Relaxed surfaces of ScPd5As (P4/mmm)

Miller indices refer to the conventional cell with roughly a = 4.0 Å, c = 6.9 Å. A slab's termination, or an adsorbate's site, needn't be the most stable one. Unless it was free, the lattice is the bulk crystal's, which may come from another functional.

A (001) slab (4 As, 20 Pd and 4 Sc atoms), relaxed in r2SCAN:
28
Lattice="5.6665 0 0 0 5.6665 0 0 0 28.8681" pbc="T T F"
As 0 0 7.751
Pd 1.472 1.472 8.963
Pd 4.194 1.472 8.963
Pd 1.472 4.194 8.963
Pd 4.194 4.194 8.963
Pd 0 0 10.92
Sc 2.833 0 10.87
Sc 0 2.833 10.87
Pd 2.833 2.833 10.968
Pd 1.41 1.41 12.935
Pd 4.257 1.41 12.935
Pd 1.41 4.257 12.935
Pd 4.257 4.257 12.935
As 2.833 2.833 14.411
As 0 0 14.457
Pd 1.423 1.423 15.933
Pd 4.243 1.423 15.933
Pd 1.423 4.243 15.933
Pd 4.243 4.243 15.933
Pd 0 0 17.9
Pd 2.833 2.833 17.948
Sc 2.833 0 17.998
Sc 0 2.833 17.998
Pd 1.361 1.361 19.905
Pd 4.305 1.361 19.905
Pd 1.361 4.305 19.905
Pd 4.305 4.305 19.905
As 2.833 2.833 21.117

A (001) slab (2 As, 10 Pd and 2 Sc atoms), relaxed in r2SCAN with the first 7 atoms held:
14
Lattice="4.0068 0 0 0 4.0068 0 0 0 27.3584" pbc="T T F"
Pd 0 0 10.942
Sc 2.003 2.003 10.942
Pd 2.003 0 12.924
Pd 0 2.003 12.924
As 0 0 14.434
Pd 2.003 0 15.944
Pd 0 2.003 15.944
As 0 0 7.526
Pd 2.003 0 8.936
Pd 0 2.003 8.936
Pd 0 0 17.928
Sc 2.003 2.003 18.011
Pd 2.003 0 19.837
Pd 0 2.003 19.837

A (112) slab (5 As, 25 Pd and 5 Sc atoms), relaxed in r2SCAN:
35
Lattice="5.6665 0 0 0 8.9936 0 0 0 23.9985" pbc="T T F"
As 2.833 0.901 7.529
Pd 1.394 2.992 7.491
Pd 4.272 2.992 7.491
Sc 2.833 5.341 7.681
Pd 0 5.369 7.661
Pd 1.449 7.828 7.8
Pd 4.217 7.828 7.8
Pd 1.428 1.171 9.621
Pd 4.239 1.171 9.621
Sc 0 3.613 9.777
Pd 2.833 3.609 9.83
As 0 8.135 9.753
Pd 1.424 6.064 9.968
Pd 4.243 6.064 9.968
Pd 1.41 8.416 11.83
Pd 4.256 8.416 11.83
Pd 0 1.853 11.999
Sc 2.833 1.853 11.999
As 2.833 6.35 11.999
Pd 1.41 4.284 12.168
Pd 4.256 4.284 12.168
Pd 1.424 6.636 14.031
Pd 4.243 6.636 14.031
Sc 0 0.093 14.222
Pd 2.833 0.097 14.169
As 0 4.565 14.246
Pd 1.428 2.536 14.377
Pd 4.239 2.536 14.377
Pd 1.449 4.872 16.199
Pd 4.217 4.872 16.199
Pd 0 7.332 16.338
Sc 2.833 7.359 16.318
Pd 1.394 0.715 16.507
Pd 4.272 0.715 16.507
As 2.833 2.806 16.469

A (113) slab (12 As, 60 Pd and 12 Sc atoms), relaxed in r2SCAN:
84
Lattice="11.3329 0 0 2.8332 11.001 0 0 0 25.6922" pbc="T T F"
As 11.332 2.484 7.486
Pd 1.464 4.391 7.8
Pd 9.862 4.382 7.798
Pd 4.251 4.37 7.866
Pd 7.071 4.354 7.868
Pd 8.495 6.641 8.437
Pd 2.826 6.658 8.437
Sc 5.666 6.569 8.489
Sc 11.325 6.605 8.46
Pd 9.932 8.966 9.044
Pd 12.704 8.973 9.05
As 8.467 0.034 9.143
Pd 4.297 8.976 9.061
Pd 7.055 8.969 9.056
As 2.861 0.037 9.152
Pd 1.413 2.011 9.44
Pd 9.912 2.009 9.435
Pd 4.271 2.069 9.496
Pd 7.057 2.066 9.497
Sc 2.845 4.383 10.141
Sc 8.48 4.381 10.143
Pd 5.661 4.393 10.203
Pd 11.331 4.375 10.178
Pd 4.241 6.79 10.841
Pd 7.082 6.794 10.842
Pd 9.912 6.772 10.816
Pd 12.751 6.769 10.814
As 2.832 8.873 11.024
As 8.498 8.872 11.038
Pd 4.267 10.905 11.283
Pd 7.067 10.902 11.275
Pd 9.932 10.9 11.268
Pd 12.731 10.903 11.271
Sc 5.666 2.214 11.921
Sc 11.331 2.208 11.936
Pd 2.825 2.23 11.953
Pd 8.507 2.225 11.956
Pd 1.417 4.575 12.598
Pd 4.244 4.577 12.62
Pd 7.077 4.572 12.62
Pd 9.921 4.57 12.597
As 11.34 6.656 12.838
As 5.66 6.646 12.854
Pd 4.25 8.727 13.094
Pd 7.078 8.731 13.095
Pd 9.922 8.729 13.072
Pd 12.755 8.725 13.073
Pd 5.659 0.075 13.736
Pd 11.341 0.07 13.739
Sc 2.835 0.092 13.756
Sc 8.5 0.086 13.771
Pd 1.4 2.396 14.409
Pd 4.268 2.398 14.421
Pd 7.067 2.402 14.424
Pd 9.933 2.4 14.417
As 2.834 4.428 14.668
As 8.502 4.429 14.654
Pd 4.248 6.533 14.878
Pd 7.087 6.53 14.876
Pd 9.917 6.508 14.85
Pd 12.759 6.511 14.851
Pd 5.669 8.927 15.515
Sc 8.52 8.921 15.55
Pd 11.338 8.909 15.489
Sc 2.822 8.919 15.551
Pd 7.109 0.234 16.196
Pd 9.895 0.232 16.197
Pd 1.42 0.29 16.253
Pd 4.254 0.291 16.257
As 5.7 2.266 16.549
As 11.306 2.263 16.54
Pd 1.37 4.325 16.631
Pd 4.296 4.328 16.642
Pd 7.068 4.336 16.648
Pd 9.945 4.332 16.636
Sc 5.674 6.696 17.232
Sc 11.333 6.733 17.204
Pd 2.84 6.644 17.255
Pd 8.504 6.661 17.255
Pd 9.928 8.948 17.824
Pd 12.748 8.932 17.826
Pd 4.203 8.911 17.892
Pd 7.138 8.919 17.894
As 5.667 10.818 18.206
